Relaxed structures: amorphous Zr36La26Nb23Y15 oxide

A learned potential made each cell by melting and quenching, and DFT then relaxed it at 0 K.

A cell of the glass, with its volume free (La9Nb8O65Y5Zr12), relaxed in r2SCAN+rVV10:
99
Lattice="11.1028 0 0 0 11.1028 0 0 0 11.1028" pbc="T T T"
Zr 3.486 6.385 0.059
Nb 4.253 10.849 0.258
O 5.598 9.472 0.457
Zr 10.546 1.508 0.638
O 1.388 6.013 0.632
O 2.67 10.083 0.829
O 5.509 5.92 1.037
Zr 9.409 8.55 1.232
O 5.635 3.019 1.321
O 7.577 7.621 1.369
O 7.706 4.9 1.584
La 7.151 1.073 1.667
O 10.256 5.35 1.697
O 3.602 7.561 1.722
O 8.702 10.352 1.819
Zr 3.625 2.551 1.871
O 4.775 0.498 2.006
O 1.738 3.327 2.113
Nb 0.933 5.097 2.233
O 9.161 2.282 2.252
Nb 5.94 4.645 2.394
Y 5.722 8.057 2.39
O 0.263 0.776 2.455
O 10.683 8.238 2.671
La 1.798 8.79 2.688
Zr 9.107 4.153 2.931
O 4.175 4.171 3.112
O 2.986 1.43 3.406
O 1.655 6.298 3.457
O 6.003 6.166 3.742
O 7.128 3.746 3.799
O 11.084 4.009 3.779
Zr 0.996 2.033 3.891
O 6.5 0.873 3.954
La 9.456 10.868 3.951
Zr 4.599 0.063 4.068
O 5.61 9.398 4.137
O 8.912 5.621 4.448
O 8.527 8.87 4.514
O 2.986 9.8 4.501
O 0.305 9.52 4.939
O 10.36 1.933 5.126
La 3.15 5.249 5.155
Nb 7.121 5.383 5.244
La 10.206 7.496 5.264
O 1.446 0.685 5.501
O 2.133 3.178 5.475
O 4.428 1.242 5.79
La 6.763 2.076 5.865
O 5.577 4.56 6.033
O 8.19 0.17 6.119
Nb 1.84 9.743 6.107
O 0.866 5.73 6.249
Y 7.186 9.23 6.162
O 7.014 6.865 6.309
Y 10.938 3.853 6.358
O 8.163 4.062 6.448
O 2.283 8 6.536
Nb 2.723 1.686 6.751
O 9.032 8.353 7.134
La 10.39 0.53 7.193
O 3.464 5.605 7.412
O 2.66 10.962 7.458
O 5.302 8.414 7.621
O 0.953 2.291 7.666
O 0.434 9.652 7.663
Y 5.431 6.21 7.815
Zr 1.716 6.48 8.041
O 6.766 2.217 8.348
O 3.503 2.486 8.28
O 10.089 4.685 8.259
O 9.162 2.004 8.494
Zr 8.3 3.859 8.529
O 6.642 10.397 8.517
O 11.07 7.15 8.911
O 9.111 10.533 8.955
Zr 9.502 8.466 9.052
O 1.357 4.889 9.229
O 6.545 4.913 9.181
Nb 7.757 0.733 9.3
Nb 5.661 8.954 9.354
O 7.486 8.06 9.591
O 4.07 10.136 9.584
O 2.62 7.495 9.673
La 1.542 9.727 9.718
Y 1.731 2.79 9.754
La 5.142 3.014 9.905
O 5.213 7.087 9.962
Zr 10.662 5.36 10.246
O 0.709 0.851 10.349
O 8.695 4.634 10.378
O 6.134 0.878 10.57
O 9.379 6.992 10.769
O 10.588 9.27 10.836
O 8.691 1.208 10.92
Zr 7.391 6.23 10.92
O 3.503 4.319 11.049
O 3.441 1.604 11.093
O 11.075 3.351 11.083

A cell of the glass, with its volume free (La9Nb8O67Y5Zr13), relaxed in r2SCAN+rVV10:
102
Lattice="11.2636 0 0 0 11.2636 0 0 0 11.2636" pbc="T T T"
O 4.573 2.461 0.061
Zr 0.36 6.124 0.121
O 9.623 6.765 0.096
O 4.342 8.348 0.19
La 1.915 9.412 0.349
La 8.545 1.114 0.467
O 10.683 4.391 0.505
Zr 8.697 4.741 0.477
Zr 3.12 3.963 0.553
O 6.645 4.15 0.812
O 10.89 1.488 0.912
O 4.381 5.568 0.93
Y 9.77 8.793 0.885
O 4.923 11.148 0.996
O 2.126 2.381 1.459
O 1.739 5.104 1.526
O 0.544 7.633 1.531
Y 5.95 9.118 1.522
Nb 5.131 1.676 1.903
O 7.733 6.113 1.857
O 0.213 10.089 1.9
O 8.954 3.114 2.131
O 8.148 10.106 2.111
Nb 5.976 5.33 2.195
Y 3.056 6.882 2.163
O 6.9 1.598 2.275
O 4.507 3.416 2.424
La 0.12 3.404 2.486
O 5.491 7.203 2.578
O 2.726 9.151 2.733
O 9.774 8.299 3.2
O 4.418 0.882 3.432
Zr 0.529 8.85 3.394
O 10.287 5.084 3.694
O 6.769 4.569 3.77
O 3.741 5.457 3.823
Zr 8.193 2.633 3.925
Nb 8.79 9.963 3.894
O 1.529 6.948 3.96
O 1.98 0.706 4.237
La 8.513 6.395 4.237
O 5.368 9.942 4.157
Zr 3.274 10.386 4.276
O 8.135 0.509 4.372
O 10.559 10.407 4.453
O 10.531 2.225 4.551
La 3.489 2.804 4.648
O 6.297 2.403 4.908
O 7.836 8.79 4.909
Zr 6.115 0.357 5.129
Nb 2.564 6.014 5.168
O 1.569 9.437 5.156
Zr 0.283 0.723 5.404
O 1.667 4.243 5.358
O 8.522 3.751 5.58
Y 10.699 4.316 5.689
O 3.639 7.434 5.843
O 4.385 1.059 6.047
O 6.766 6.166 6.008
Zr 6.373 4.214 6.092
La 5.833 8.294 6.27
O 4.317 4.214 6.387
O 9.923 6.268 6.395
O 3.709 9.979 6.353
O 1.874 1.575 6.734
O 6.762 10.776 6.734
O 1.421 6.583 6.85
O 10.456 0.414 7.044
Zr 2.245 8.629 7.031
Nb 3.278 0.444 7.506
O 0.202 8.779 7.578
O 11.049 3.584 7.696
O 6.984 3.364 7.802
Nb 10.8 7.001 7.869
La 2.067 3.794 8.103
O 1.896 10.473 8.143
La 9.247 2.365 8.294
O 6.774 8.386 8.361
O 3.461 7.848 8.611
O 9.376 7.825 8.729
O 4.663 10.739 8.734
O 3.627 1.854 8.783
Y 7.033 10.472 8.845
Zr 10.93 10.571 8.75
O 0.282 6.025 9.295
O 9.055 11.236 9.354
O 0.234 1.158 9.472
La 6.038 3.966 9.778
O 3.608 4.943 9.804
Zr 7.712 7.308 9.791
O 8.044 5.307 9.896
O 5.794 6.437 9.918
Nb 3.979 6.911 10.121
O 6.523 0.868 10.249
Zr 4.522 0.638 10.327
O 1.646 3.348 10.405
O 8.579 2.907 10.48
O 11.124 9.499 10.473
O 2.466 0.304 10.939
O 2.247 7.012 11.048
Nb 1.111 1.641 11.09
O 7.516 8.839 11.127

A cell of the glass, with its volume free (La9Nb8O65Y5Zr12), relaxed in r2SCAN+rVV10:
99
Lattice="11.0081 0 0 0 11.0081 0 0 0 11.0081" pbc="T T T"
O 6.117 6.535 0.058
O 9.905 6.569 0.182
Zr 3.656 7.2 0.214
Zr 5.461 10.025 0.193
O 1.691 7.012 0.289
Y 3.533 3.212 0.644
Y 0.147 8.579 0.611
La 8.315 2.868 0.818
O 5.838 3.854 0.757
O 1.609 1.812 0.949
O 3.673 9.212 1.013
O 4.336 0.873 1.113
O 10.33 4.352 1.18
Zr 2.447 10.96 1.243
O 1.91 4.599 1.419
O 9.287 9.932 1.494
O 8.013 7.1 1.712
O 6.006 10.046 2.143
Nb 9.587 5.909 2.237
O 4.045 6.82 2.152
O 0.917 10.04 2.179
O 10.917 7.294 2.409
La 6.097 5.657 2.489
O 8.129 4.549 2.616
O 9.675 2.151 2.694
Y 0.716 3.116 2.712
O 6.821 1.965 2.781
O 4.127 2.879 2.807
Zr 10.169 0.191 2.923
Zr 5.213 0.875 3.096
La 1.839 6.32 3.321
Y 4.522 8.845 3.349
O 3.22 10.823 3.329
O 10.73 4.935 3.601
La 8.001 8.842 3.581
O 0.773 1.108 3.83
O 2.498 8.435 3.982
O 8.991 6.713 4.102
O 6.124 7.497 4.078
O 2.223 4.098 4.179
O 8.739 0.268 4.432
La 8.049 2.863 4.449
O 10.796 9.796 4.488
Nb 1.624 10.055 4.547
Nb 3.915 3.485 4.599
O 5.865 10.418 4.581
O 5.238 4.804 4.703
O 4.61 1.691 5.011
Zr 10.046 5.601 5.465
O 0.994 6.322 5.651
O 1.861 0.485 6.021
O 10.305 3.604 6.03
La 10.532 1.274 6.117
O 8.048 4.979 6.06
O 8.236 8.794 6.126
La 6.326 6.549 6.31
O 1.737 9.067 6.261
Y 7.079 10.825 6.334
O 3.305 3.246 6.491
O 8.214 1.851 6.624
Zr 3.551 1.241 6.871
O 5.758 8.842 7.126
O 9.961 6.814 7.227
O 3.8 6.883 7.222
Zr 0.98 7.397 7.349
O 5.643 1.21 7.492
O 3.575 10.292 7.518
Nb 8.987 8.573 7.832
O 10.812 9.17 7.797
La 8.73 3.826 8.024
Nb 4.171 8.551 8.033
La 3.14 4.681 8.247
O 5.758 5.032 8.218
O 10.924 0.783 8.324
Zr 1.549 10.364 8.256
O 8.203 10.286 8.387
O 2.348 1.389 8.524
O 7.761 7.319 8.668
O 1.175 5.89 8.785
O 2.223 8.467 8.783
Nb 5.788 1.547 9.321
O 4.595 2.949 9.589
O 7.176 2.95 9.561
O 4.671 0.101 9.694
O 10.435 3.513 9.669
O 4.743 8.372 9.833
Zr 0.64 1.85 9.934
O 1.921 3.569 10.021
O 9.53 8.669 9.998
Nb 6.013 4.792 10.08
O 7.952 5.21 10.221
O 4.012 5.342 10.407
O 1.362 10.538 10.423
Zr 8.683 10.52 10.493
Nb 8.081 7.19 10.645
O 6.959 0.632 10.744
Zr 0.689 5.07 10.717
O 9.834 1.116 10.907
O 7.198 8.973 10.878

A cell of the glass, with its volume free (La9Nb8O65Y5Zr12), relaxed in r2SCAN+rVV10:
99
Lattice="11.006 0 0 0 11.006 0 0 0 11.006" pbc="T T T"
O 7.793 10.03 0.032
O 1.287 3.069 0.058
La 0.645 5.308 0.196
O 9.412 6.216 0.233
O 1.474 7.724 0.451
Y 3.798 7.863 0.616
O 10.168 8.782 0.734
O 5.548 0.988 0.826
O 2.791 1.328 0.76
O 3.029 5.657 0.835
O 0.036 1.195 1.14
O 7.909 2.097 1.359
Y 9.343 10.764 1.44
O 4.63 3.618 1.512
O 9.841 4.082 1.459
O 7.469 7.281 1.452
O 5.416 9.503 1.736
Nb 1.427 2.294 1.947
Zr 3.793 10.987 1.917
O 7.293 4.441 2.168
Zr 8.799 5.906 2.224
O 2.731 9.298 2.158
Zr 6.068 2.495 2.332
Zr 0.829 8.479 2.295
O 1.974 4.028 2.445
O 4.842 6.742 2.368
Nb 3.805 5.146 2.502
Nb 9.069 2.891 2.796
O 10.584 6.81 2.833
Zr 6.392 8.212 2.945
O 10.784 9.956 3.044
O 7.986 9.569 3.116
O 2.296 1.044 3.231
O 9.182 1.003 3.317
O 5.038 0.987 3.402
O 0.016 2.693 3.395
O 7.332 2.573 3.953
O 9.186 4.527 3.964
O 7.819 6.938 3.995
O 4.861 4.089 4.051
O 2.821 5.738 4.06
O 1.263 8.126 4.333
Y 0.037 0.746 4.544
Y 9.546 8.369 4.499
La 0.453 5.207 4.624
La 7.294 0.217 4.706
O 5.772 9.165 4.667
La 7.087 4.796 4.999
Y 3.628 1.372 5.187
O 5.354 6.536 5.248
Zr 3.871 5.103 5.709
O 10.794 9.842 5.72
O 1.517 1.839 5.816
O 10.289 6.831 5.864
O 2.781 10.318 5.919
O 9.37 1.137 6.045
Nb 1.521 8.954 6.015
Nb 6.349 8.018 6.131
O 8.009 9.151 6.13
O 5.508 0.898 6.449
O 3.697 3.171 6.475
O 10.678 3.965 6.624
O 1.965 5.063 6.575
O 2.544 7.51 6.744
O 7.337 3.143 6.869
O 7.217 6.504 6.99
Zr 1.683 3.031 7.373
Zr 9.403 2.707 7.462
O 5.329 8.517 7.553
O 4.332 5.675 7.674
La 9.585 10.359 7.734
Nb 6.41 1.776 7.899
La 9.541 6.2 7.926
O 0.979 9.303 7.914
Nb 2.469 6.302 8.258
O 8.085 1.162 8.425
O 0.06 1.907 8.393
La 3.459 10.222 8.483
O 2.618 1.638 8.78
Zr 5.681 6.726 8.939
O 9.132 4.059 8.978
O 2.136 4.545 9.045
O 5.7 0.109 9.054
O 0.748 6.779 9.059
O 9.498 8.342 9.061
O 5.843 2.836 9.298
O 3.51 7.446 9.394
O 7.624 6.395 9.481
Zr 0.395 8.822 9.997
O 10.363 10.775 9.957
Zr 0.913 1.103 10.14
O 1.792 10.276 10.147
O 5.367 5.299 10.246
La 3.767 3.36 10.326
O 6.07 8.334 10.274
La 7.54 4.258 10.6
Zr 8.253 7.942 10.705
O 4.071 9.975 10.794
Nb 5.947 10.41 10.786

A cell of the glass, with its volume free (La9Nb8O67Y5Zr13), relaxed in r2SCAN+rVV10:
102
Lattice="11.3069 0 0 0 11.3069 0 0 0 11.3069" pbc="T T T"
O 10.686 1.162 0.115
Zr 6.515 8.166 0.118
Y 3.142 8.21 0.349
Zr 8.824 5.828 0.598
O 10.576 6.762 0.665
O 8.948 3.814 0.833
Nb 10.521 2.856 0.942
O 2.708 6.275 0.927
O 6.349 9.978 1.003
O 0.704 3.965 1.08
O 3.614 2.701 1.186
La 4.608 0.218 1.457
O 5.089 7.509 1.477
O 7.913 7.522 1.488
O 1.155 8.637 1.547
La 4.596 5.105 1.709
Y 0.929 6.181 2.053
O 3.585 9.468 2.222
La 8.367 10.235 2.17
O 2.485 0.524 2.473
O 6.212 3.455 2.582
O 10.696 2.303 2.72
O 10.785 10.854 2.704
O 9.045 5.625 2.832
Zr 1.461 10.201 2.831
La 1.912 2.652 3.015
O 2.694 4.897 3.258
O 8.26 1.258 3.405
Zr 4.931 8.361 3.439
O 9.454 8.479 3.359
O 5.444 0.899 3.461
Nb 8.065 7.13 3.453
O 6.183 6.529 3.672
O 6.891 9.057 3.735
Nb 6.76 2.485 3.977
Nb 10.113 0.835 4.191
O 0.484 6.472 4.299
O 3.586 7.306 4.533
O 1.502 9.302 4.563
O 0.676 0.826 4.732
O 0.778 3.877 4.797
O 7.681 3.834 4.944
O 4.291 9.931 4.893
La 9.861 4.751 5.126
O 9.388 10.658 5.113
Zr 2.165 5.479 5.168
Zr 4.65 0.609 5.35
O 8.539 6.863 5.273
La 10.719 8.491 5.337
O 5.342 2.644 5.356
O 2.826 1.971 5.522
O 10.049 2.254 5.459
O 4.022 4.745 5.824
Y 7.388 9.729 5.869
O 6.548 0.386 5.967
La 6.142 5.641 5.99
Zr 2.895 8.706 5.96
Zr 0.706 2.33 6.192
O 6.006 8.057 6.327
O 2.149 6.927 6.722
Nb 3.834 3.119 6.94
O 2.016 3.938 6.964
O 10.684 6.745 7.137
O 1.208 9.311 7.155
O 8.934 8.772 7.305
O 4.315 1.164 7.394
O 10.76 4.021 7.399
O 8.313 5.321 7.436
O 3.82 9.388 7.688
O 5.437 3.671 7.856
O 9.041 2.128 7.975
O 0.646 1.48 8.104
Nb 9.111 6.997 8.184
O 6.81 10.13 8.191
La 6.664 1.367 8.269
O 5.525 6.384 8.302
Zr 5.555 8.462 8.272
Zr 0.988 7.576 8.397
Nb 9.185 3.911 8.608
La 2.173 10.892 8.721
O 3.041 2.914 8.961
Y 1.132 4.045 8.993
O 10.357 7.932 9.334
Zr 8.669 9.789 9.263
O 10.699 10.5 9.322
Zr 10.268 1.135 9.407
O 7.493 3.535 9.445
O 1.511 6.026 9.402
O 7.542 7.926 9.402
Zr 6.005 4.923 9.556
O 8.374 0.406 9.678
O 9.24 5.66 9.732
O 10.512 3.271 9.961
O 1.652 8.854 9.977
O 4.868 8.509 10.243
O 5.491 1.579 10.493
Nb 3.87 2.38 10.633
O 2.951 0.669 10.693
O 4.522 4.338 10.681
O 6.8 5.921 11.172
Y 11.008 8.827 11.235
O 8.868 9.42 11.255

A cell of the glass, with its volume free (La9Nb7O64Y6Zr12), relaxed in r2SCAN+rVV10:
98
Lattice="11.1248 0 0 0 11.1248 0 0 0 11.1248" pbc="T T T"
O 2.245 9.302 0.039
O 6.822 10.677 0.035
O 7.582 3.558 0.094
O 6.206 6.524 0.202
O 2.828 0.845 0.303
Zr 0.974 10.868 0.318
Y 9.661 2.792 0.496
Zr 8.714 10.442 0.575
O 5.397 2.21 0.912
Zr 10.718 6.03 0.942
O 3.357 6.887 0.857
La 4.769 4.791 1.143
Nb 3.746 8.695 1.1
O 0.362 1.482 1.307
O 3.015 3.132 1.605
Nb 4.02 1.379 1.732
O 8.777 6.248 1.659
Zr 7.269 7.513 1.677
O 4.472 10.61 1.741
O 8.989 0.974 1.973
O 10.402 4.182 2.133
O 8.494 9.168 2.198
O 0.184 10.124 2.163
O 5.223 8.094 2.473
O 0.625 6.705 2.671
O 6.352 5.615 2.81
O 2.772 9.044 2.835
La 1.483 4.242 3.055
Zr 10.973 0.82 3.288
O 6.791 2.537 3.34
La 8.39 4.523 3.437
Zr 0.906 8.601 3.384
O 3.839 5.654 3.507
O 6.788 10.639 3.523
Nb 7.869 1.032 3.558
O 4.144 1.305 3.664
O 7.239 7.672 3.853
O 1.201 2.064 3.973
Nb 5.253 6.705 3.991
Y 4.663 10.179 3.955
Nb 8.512 9.077 4.238
O 9.375 10.856 4.209
O 9.431 2.326 4.271
O 10.136 8.202 4.432
O 0.858 10.502 4.684
O 4.397 8.242 5.101
Y 5.461 2.194 5.26
O 0.911 4.522 5.267
O 8.792 5.816 5.331
O 1.526 8.085 5.364
O 7.507 1.096 5.528
O 7.217 3.671 5.793
O 5.706 6.236 5.863
La 11.012 6.358 5.889
O 7.774 9.323 5.93
O 5.242 0.034 5.967
La 1.693 2.467 6.276
Zr 8.902 2.46 6.359
O 3.985 3.245 6.428
Nb 1.345 9.777 6.373
Zr 7.452 5.456 6.777
O 2.343 0.146 6.878
O 10.684 1.743 6.955
Nb 4.312 7.686 6.962
Zr 6.988 10.818 7.035
O 9.321 4.21 7.501
O 11.029 9.677 7.513
O 2.871 8.789 7.593
O 3.718 6.131 7.823
O 8.072 1.365 7.895
O 5.681 8.385 7.908
O 0.262 6.373 8.234
Zr 4.199 4.036 8.296
O 8.084 6.634 8.298
O 1.743 3.877 8.385
O 6.229 4.372 8.459
O 8.173 9.836 8.591
O 5.779 10.942 8.734
Y 10.182 0.595 8.817
Zr 10.854 4.43 8.835
La 3.43 10.918 9.035
O 4.004 2.17 9.146
La 9.846 8.104 9.121
O 1.212 0.546 9.551
Zr 6.553 9.21 9.747
O 10.861 2.676 9.816
La 2.22 6.605 9.883
La 6.642 1.758 10.009
Y 7.522 5.385 10.075
O 3.682 4.64 10.217
O 9.69 5.167 10.358
O 8.834 1.07 10.526
Y 2.051 2.836 10.482
O 10.381 10.121 10.535
O 4.684 8.982 10.554
O 0.176 7.467 10.861
O 8.086 8.398 10.906
O 1.058 4.857 11.1
